Relaxed structures from a DFT study of one Bi atom on free-standing monolayer 1H-WSe2 with a vacancy of one W and three of its Se neighbours (cut from the upper face)

They can include metastable forms and reference structures, such as a clean host or a free molecule. Learned potentials proposed many of the starting structures, and made any amorphous part.

A slab (BiSe51W26, net moment 1 μB), relaxed in r2SCAN+rVV10:
78
Lattice="14.8463 8.5715 0 -14.8463 8.5715 0 0 0 17" pbc="T T F"
Se -3.273 1.947 6.689
Se -8.255 4.8 6.748
Se -4.949 4.804 6.723
Se -1.65 4.798 6.665
Se 1.694 4.78 6.678
Se 4.968 4.77 6.741
Se 8.266 4.779 6.75
Se -9.946 7.643 6.737
Se -3.306 7.649 6.713
Se 0.018 7.635 6.702
Se 3.339 7.629 6.712
Se 6.634 7.634 6.736
Se 9.924 7.624 6.719
Se -6.611 7.65 6.732
Se -11.559 10.445 6.706
Se -8.253 10.502 6.748
Se -4.951 10.494 6.735
Se -1.644 10.492 6.706
Se 1.689 10.479 6.698
Se 4.986 10.488 6.72
Se 8.27 10.5 6.73
Se -3.314 13.319 6.71
Se 0.072 13.363 6.687
Se 3.327 13.364 6.698
Se -1.567 16.164 6.885
Se 0.041 1.591 7.252
W 1.692 2.942 8.337
W -1.622 2.957 8.312
W -4.919 2.901 8.378
W 4.928 2.869 8.407
W -3.278 5.75 8.382
W 0.018 5.709 8.355
W 3.31 5.737 8.394
W 6.614 5.733 8.406
W -9.932 5.753 8.405
W -6.593 5.753 8.398
W -11.54 8.624 8.427
W -8.264 8.588 8.4
W -4.95 8.591 8.397
W -1.64 8.587 8.367
W 1.683 8.579 8.365
W 4.974 8.586 8.391
W 8.284 8.591 8.399
W 11.544 8.65 8.365
W -6.592 11.444 8.411
W -3.287 11.436 8.393
W 0.031 11.428 8.355
W 3.331 11.444 8.37
W 6.617 11.45 8.396
W -1.631 14.192 8.364
W 1.701 14.219 8.405
W -4.915 14.302 8.405
Se 1.204 16.381 9.314
Se -3.208 1.983 10.024
Se -4.929 4.799 10.049
Se -1.604 4.779 10.039
Se -3.28 7.643 10.049
Se 0.02 7.622 10.015
Se -1.614 10.478 10.037
Se 1.672 10.477 10.026
Se 0.025 13.311 10.046
Se 3.209 1.942 10.082
Se -8.251 4.794 10.056
Se 1.633 4.778 10.053
Se 4.954 4.78 10.066
Se 8.268 4.783 10.069
Se -6.603 7.648 10.069
Se 3.316 7.638 10.053
Se 6.627 7.644 10.065
Se 9.957 7.65 10.07
Se -9.944 7.672 10.081
Se -8.26 10.497 10.067
Se -4.934 10.49 10.068
Se 4.969 10.491 10.054
Se 8.285 10.51 10.052
Se -3.272 13.344 10.081
Se 3.293 13.329 10.082
Bi 13.333 7.722 10.335

A slab (BiSe51W26, net moment 1 μB), relaxed in r2SCAN+rVV10:
78
Lattice="14.8463 8.5715 0 -14.8463 8.5715 0 0 0 17" pbc="T T F"
Se -4.968 4.738 6.733
Se -1.65 4.746 6.72
Se 1.645 4.788 6.714
Se 4.927 4.755 6.711
Se -9.92 7.585 6.704
Se -6.6 7.587 6.724
Se -3.305 7.587 6.74
Se 3.272 7.618 6.74
Se 6.556 7.615 6.716
Se 9.85 7.605 6.663
Se -11.544 10.406 6.692
Se -8.24 10.446 6.703
Se -4.948 10.441 6.716
Se 11.513 10.437 6.688
Se -1.657 10.461 6.743
Se 4.904 10.479 6.736
Se 8.2 10.462 6.724
Se -6.616 13.314 6.705
Se -3.306 13.291 6.679
Se 0.011 13.365 6.71
Se 3.247 13.372 6.738
Se -0.015 7.602 6.754
Se 1.614 10.474 6.751
Se 6.553 13.327 6.752
Se 0.055 1.851 6.887
Se -1.371 16.32 7.239
W 11.461 8.496 8.308
W -1.717 14.218 8.334
W -1.728 2.829 8.362
W 1.733 2.894 8.368
W -6.617 5.693 8.4
W -3.307 5.678 8.402
W -0.007 5.682 8.409
W 3.288 5.707 8.398
W 6.579 5.704 8.371
W -8.254 8.543 8.376
W -4.958 8.547 8.396
W 8.217 8.542 8.383
W -11.475 8.567 8.409
W -1.669 8.555 8.409
W 1.63 8.566 8.415
W 4.921 8.569 8.4
W -9.889 11.407 8.361
W -6.598 11.402 8.37
W -3.323 11.414 8.396
W -0.032 11.446 8.409
W 3.265 11.443 8.403
W 6.558 11.411 8.401
W 9.865 11.385 8.378
W -4.947 14.278 8.356
W 1.601 14.263 8.426
W 4.89 14.302 8.409
Se -13.597 7.917 9.317
Se 4.955 4.737 10.042
Se 9.896 7.577 10.04
Se 11.518 10.359 10.02
Se -8.246 10.463 10.032
Se -6.602 13.321 10.019
Se -4.968 4.715 10.054
Se -1.656 4.698 10.072
Se 1.643 4.739 10.086
Se -9.908 7.632 10.086
Se -6.611 7.599 10.059
Se -3.316 7.587 10.068
Se -0.019 7.598 10.072
Se 3.284 7.607 10.072
Se 6.577 7.597 10.052
Se 8.217 10.446 10.051
Se -11.524 10.473 10.05
Se -4.966 10.458 10.057
Se -1.672 10.469 10.069
Se 1.615 10.485 10.071
Se 4.911 10.473 10.072
Se -3.332 13.349 10.054
Se 6.56 13.325 10.06
Se -0.089 13.404 10.079
Se 3.219 13.355 10.083
Bi -0.029 1.748 10.337

A slab (BiSe51W26, net moment 1 μB), relaxed in r2SCAN+rVV10:
78
Lattice="14.8463 8.5715 0 -14.8463 8.5715 0 0 0 17" pbc="T T F"
Bi 1.639 16.193 6.604
Se -3.284 1.897 6.924
Se -1.666 4.808 6.946
Se 9.854 7.611 6.948
Se 3.343 1.959 6.988
Se 1.693 4.838 6.969
Se 8.225 4.751 7.047
Se -9.892 7.621 7
Se -0.002 7.647 7.045
Se -3.34 13.26 6.971
Se -0.025 13.264 6.986
Se 3.3 13.327 7
Se -4.95 4.743 7.052
Se -8.244 4.758 7.063
Se 4.958 4.784 7.058
Se -6.602 7.607 7.062
Se -3.316 7.618 7.052
Se 6.591 7.633 7.053
Se 3.312 7.651 7.061
Se -4.971 10.45 7.061
Se -8.253 10.485 7.056
Se -1.666 10.457 7.058
Se 1.64 10.475 7.056
Se 4.957 10.484 7.063
Se 8.263 10.485 7.053
Se 0.091 1.729 7.265
Se -1.427 16.209 7.309
W -1.606 2.908 8.525
W 11.526 8.514 8.528
W 1.666 2.973 8.585
W -11.518 8.645 8.642
W -1.734 14.205 8.591
W 1.596 14.218 8.642
W -4.879 2.817 8.683
W 4.939 2.878 8.716
W -9.927 5.731 8.694
W -6.591 5.703 8.726
W -3.282 5.698 8.7
W 0.003 5.698 8.661
W 3.296 5.74 8.718
W 6.597 5.734 8.72
W -8.263 8.572 8.713
W -4.958 8.555 8.733
W -1.667 8.561 8.719
W 1.651 8.582 8.723
W 4.958 8.587 8.734
W 8.271 8.563 8.701
W -6.608 11.421 8.724
W -3.325 11.417 8.719
W -0.024 11.424 8.717
W 3.292 11.44 8.713
W 6.612 11.427 8.726
W -4.93 14.292 8.664
Se -13.492 7.79 9.891
Se -3.042 1.76 10.254
Se 3.173 1.948 10.335
Se -1.603 4.681 10.314
Se 9.992 7.621 10.316
Se -0.096 13.413 10.34
Se -4.912 4.711 10.366
Se -8.268 4.773 10.373
Se 1.61 4.757 10.352
Se 4.945 4.779 10.386
Se 8.27 4.783 10.36
Se -9.955 7.636 10.356
Se -6.619 7.608 10.391
Se -3.3 7.585 10.388
Se -0.008 7.59 10.36
Se 3.298 7.633 10.395
Se 6.627 7.635 10.389
Se -8.272 10.475 10.386
Se -4.963 10.468 10.396
Se -1.668 10.469 10.386
Se 1.639 10.495 10.386
Se 4.948 10.499 10.392
Se 8.31 10.469 10.366
Se -3.314 13.366 10.355
Se 3.255 13.374 10.355

A slab (BiSe51W26, net moment 1 μB), relaxed in r2SCAN+rVV10:
78
Lattice="14.8463 8.5715 0 -14.8463 8.5715 0 0 0 17" pbc="T T F"
Bi 0.057 2.574 5.558
Se -1.68 4.78 7.98
Se 1.669 4.763 8.009
Se 9.833 7.587 7.991
Se -11.571 10.392 8.05
Se 11.54 10.448 7.979
Se -3.316 13.27 8.023
Se -4.977 4.717 8.099
Se 4.927 4.725 8.082
Se -9.954 7.581 8.094
Se -6.627 7.577 8.105
Se -3.331 7.599 8.083
Se -0.013 7.619 8.069
Se 3.291 7.613 8.088
Se 6.565 7.603 8.083
Se -8.274 10.436 8.089
Se -4.978 10.435 8.087
Se -1.662 10.465 8.086
Se 1.636 10.472 8.093
Se 4.936 10.472 8.107
Se 8.235 10.465 8.101
Se -6.63 13.296 8.075
Se 6.561 13.319 8.132
Se 0.032 13.352 8.052
Se 3.268 13.356 8.099
Se 0.049 1.715 8.21
Se -1.43 16.238 8.423
W -1.634 2.885 9.575
W 1.646 2.902 9.649
W 11.495 8.492 9.583
W -3.296 5.676 9.733
W -0.013 5.665 9.69
W 3.27 5.695 9.742
W 6.572 5.693 9.74
W -1.673 8.55 9.738
W 8.239 8.534 9.74
W 1.635 8.557 9.747
W -9.937 11.387 9.74
W -6.623 11.394 9.749
W -3.332 11.406 9.748
W -0.02 11.437 9.746
W 9.942 11.362 9.732
W -1.713 14.203 9.666
W -4.947 14.271 9.704
W -6.611 5.681 9.778
W -8.281 8.536 9.759
W -4.974 8.538 9.762
W -11.574 8.551 9.767
W 4.932 8.556 9.764
W 3.279 11.427 9.762
W 6.588 11.403 9.78
W 1.614 14.28 9.767
W 4.89 14.288 9.782
Se 1.138 16.478 10.67
Se 11.776 10.316 11.309
Se 3.166 1.899 11.393
Se -4.923 4.692 11.408
Se -1.62 4.665 11.352
Se 1.589 4.716 11.384
Se 4.922 4.727 11.403
Se -9.973 7.642 11.442
Se -6.622 7.59 11.435
Se -3.306 7.574 11.409
Se -0.022 7.568 11.38
Se 3.274 7.592 11.418
Se 6.594 7.592 11.416
Se 9.953 7.594 11.361
Se 8.286 10.435 11.412
Se -8.287 10.455 11.413
Se -4.972 10.452 11.421
Se -1.666 10.459 11.405
Se 1.616 10.467 11.413
Se 4.927 10.46 11.437
Se -6.601 13.324 11.386
Se -3.326 13.345 11.395
Se 3.209 13.345 11.439
Se 6.568 13.316 11.439
Se -0.083 13.399 11.409

A slab (BiSe51W26, net moment 1 μB), relaxed in r2SCAN+rVV10:
78
Lattice="14.8463 8.5715 0 -14.8463 8.5715 0 0 0 17" pbc="T T F"
Se 0.016 1.966 6.445
Se -1.752 16.119 6.43
Se -1.671 4.854 6.542
Se 9.74 7.579 6.495
Se 11.57 10.453 6.539
Se 1.682 4.741 6.633
Se -6.677 13.275 6.638
Se -3.343 13.253 6.565
Se 4.902 4.707 6.69
Se -4.956 4.753 6.694
Se -6.624 7.594 6.748
Se -3.307 7.639 6.694
Se 3.284 7.639 6.699
Se 6.537 7.619 6.674
Se 0.012 7.668 6.674
Se -8.295 10.422 6.726
Se -4.97 10.446 6.696
Se -1.613 10.531 6.695
Se 4.934 10.523 6.745
Se 8.236 10.498 6.681
Se 1.654 10.557 6.729
Se -8.275 4.785 6.795
Se -11.602 10.298 6.788
Se 0.13 13.537 6.787
Se 3.287 13.462 6.838
Se -9.991 7.594 6.852
W 11.469 8.369 8.041
W -1.521 2.944 8.082
W 9.867 5.705 8.23
W -1.831 14.364 8.159
W 1.569 2.855 8.281
W -3.265 5.689 8.328
W 0.002 5.692 8.278
W 3.274 5.706 8.348
W 6.561 5.698 8.326
W -1.648 8.6 8.344
W 8.249 8.552 8.301
W -3.309 11.449 8.334
W 9.963 11.378 8.294
W -6.565 5.693 8.415
W -8.247 8.556 8.437
W -4.947 8.563 8.379
W 1.646 8.609 8.363
W 4.931 8.576 8.369
W -9.927 11.402 8.391
W -6.626 11.408 8.35
W 6.622 11.416 8.406
W -0.002 11.513 8.378
W 3.294 11.467 8.429
W -9.89 5.721 8.522
W -11.583 8.469 8.605
W 1.775 14.421 8.607
Bi -14.584 8.71 8.754
Se 11.827 10.262 9.749
Se -1.581 4.651 9.935
Se 9.976 7.583 9.901
Se -3.338 13.432 9.941
Se -4.86 4.675 10.009
Se 1.582 4.714 9.98
Se 4.927 4.766 10.02
Se 8.251 4.779 9.96
Se -3.266 7.595 10.01
Se -0.008 7.595 9.982
Se 3.274 7.613 10.025
Se 6.616 7.606 9.993
Se 8.344 10.429 9.997
Se -4.945 10.498 10.018
Se -1.655 10.518 10.013
Se -0.167 13.528 9.986
Se 3.193 1.96 10.065
Se -6.553 7.605 10.077
Se -8.259 10.497 10.058
Se 1.607 10.513 10.051
Se 4.962 10.455 10.062
Se 6.665 13.293 10.113
Se -9.829 7.648 10.187
Se 3.312 13.282 10.189
Se -12.979 7.517 10.57

A slab (BiSe51W26, net moment 1 μB), relaxed in r2SCAN+rVV10:
78
Lattice="14.8463 8.5715 0 -14.8463 8.5715 0 0 0 17" pbc="T T F"
Se -3.329 1.947 6.819
Se 3.291 1.901 6.755
Se -1.685 4.833 6.792
Se 1.683 4.867 6.753
Se -9.79 7.597 6.753
Se 9.853 7.603 6.846
Se -3.336 13.304 6.846
Se 0.02 13.288 6.818
Se 3.342 13.269 6.792
Se -0.019 1.846 6.937
Se -8.211 4.74 6.871
Se 4.956 4.745 6.896
Se -4.952 4.78 6.881
Se 8.243 4.76 6.93
Se -6.575 7.635 6.891
Se -3.309 7.648 6.897
Se 3.324 7.633 6.891
Se 6.594 7.605 6.916
Se -0.001 7.664 6.871
Se -8.26 10.493 6.896
Se -4.964 10.481 6.916
Se -1.66 10.485 6.891
Se 1.663 10.465 6.881
Se 4.968 10.454 6.897
Se 8.249 10.464 6.892
Se 1.587 16.206 6.938
Se 13.204 7.625 6.964
W 1.58 2.975 8.312
W -11.481 8.454 8.313
W -1.611 2.963 8.398
W 1.76 14.267 8.397
W 4.876 2.816 8.52
W -4.944 2.877 8.537
W -9.902 5.72 8.482
W -6.59 5.729 8.549
W -3.288 5.729 8.544
W 0.002 5.709 8.483
W 3.286 5.708 8.537
W -8.261 8.564 8.537
W 1.666 8.573 8.549
W 11.458 8.637 8.472
W 0.02 11.425 8.537
W 3.316 11.432 8.544
W -1.638 14.178 8.472
W 6.58 5.705 8.583
W 9.932 5.735 8.559
W -4.951 8.58 8.579
W -1.652 8.587 8.556
W 4.954 8.566 8.579
W 8.253 8.563 8.567
W -6.616 11.419 8.583
W -3.305 11.439 8.567
W 6.61 11.421 8.556
Bi 13.998 8.084 9.579
Se 2.991 1.728 10.029
Se -3.183 1.95 10.145
Se 1.599 4.694 10.143
Se -9.982 7.61 10.143
Se 0.097 13.413 10.145
Se -1.594 4.738 10.172
Se 4.897 4.704 10.212
Se -8.266 4.782 10.188
Se -4.94 4.77 10.212
Se 8.26 4.77 10.23
Se -6.622 7.625 10.225
Se -3.287 7.618 10.23
Se 0.008 7.595 10.188
Se 3.292 7.596 10.225
Se 6.603 7.612 10.247
Se 9.959 7.646 10.219
Se -8.325 10.462 10.212
Se -4.953 10.485 10.247
Se -1.632 10.494 10.223
Se 1.66 10.481 10.212
Se 4.953 10.489 10.23
Se 8.271 10.484 10.223
Se -3.246 13.374 10.218
Se 3.305 13.395 10.172

A slab (BiSe51W26, net moment 1 μB), relaxed in r2SCAN+rVV10:
78
Lattice="14.8463 8.5715 0 -14.8463 8.5715 0 0 0 17" pbc="T T F"
Se -9.895 7.612 6.71
Se -11.562 10.459 6.71
Se 3.307 13.334 6.709
Se 0.008 13.353 6.708
Se -3.293 1.901 6.835
Se -1.641 4.7 6.791
Se -8.256 4.766 6.788
Se -4.943 4.764 6.789
Se 1.668 4.752 6.766
Se 4.953 4.762 6.792
Se 8.267 4.773 6.798
Se -6.58 7.625 6.773
Se -3.288 7.6 6.801
Se 0 7.597 6.797
Se 3.305 7.607 6.795
Se 6.62 7.618 6.802
Se 9.956 7.642 6.792
Se -8.245 10.492 6.783
Se -4.936 10.477 6.795
Se -1.648 10.472 6.791
Se 1.637 10.465 6.782
Se 4.953 10.457 6.773
Se 8.249 10.47 6.789
Se -3.281 13.323 6.766
Se 0.021 1.768 6.864
Se -1.52 16.24 6.865
W 1.616 2.841 8.348
W -1.65 14.321 8.348
W 4.918 2.849 8.435
W -9.948 5.743 8.413
W -6.599 5.729 8.445
W -11.466 8.602 8.389
W -8.253 8.561 8.418
W 3.306 11.438 8.418
W 6.585 11.421 8.445
W -0.008 11.459 8.435
W 1.662 14.198 8.389
W -1.629 2.801 8.472
W -4.982 2.876 8.458
W -3.281 5.687 8.465
W -0.004 5.669 8.453
W 3.298 5.701 8.463
W 6.606 5.711 8.46
W 9.935 5.74 8.454
W -4.942 8.57 8.458
W -1.643 8.566 8.459
W 1.653 8.561 8.455
W 4.953 8.566 8.458
W 8.281 8.569 8.466
W 11.606 8.582 8.473
W -6.588 11.43 8.455
W -3.288 11.435 8.463
Se -13.572 7.835 9.204
Se 3.187 1.887 10.08
Se -1.615 4.697 10.136
Se 1.619 4.686 10.093
Se 4.95 4.74 10.118
Se -8.286 4.784 10.083
Se -4.966 4.782 10.123
Se -6.612 7.63 10.109
Se -3.289 7.606 10.123
Se 0.006 7.593 10.114
Se 3.299 7.609 10.125
Se 6.615 7.616 10.123
Se 9.972 7.622 10.136
Se -9.935 7.651 10.093
Se -8.269 10.47 10.092
Se -4.941 10.481 10.125
Se -1.63 10.485 10.118
Se 1.644 10.497 10.092
Se 4.932 10.482 10.109
Se 8.222 10.48 10.123
Se -6.573 13.34 10.115
Se 3.253 13.349 10.093
Se -3.248 13.397 10.092
Se -0.04 13.438 10.081
Se -3.381 1.953 10.182
Bi -0.925 0.534 10.292
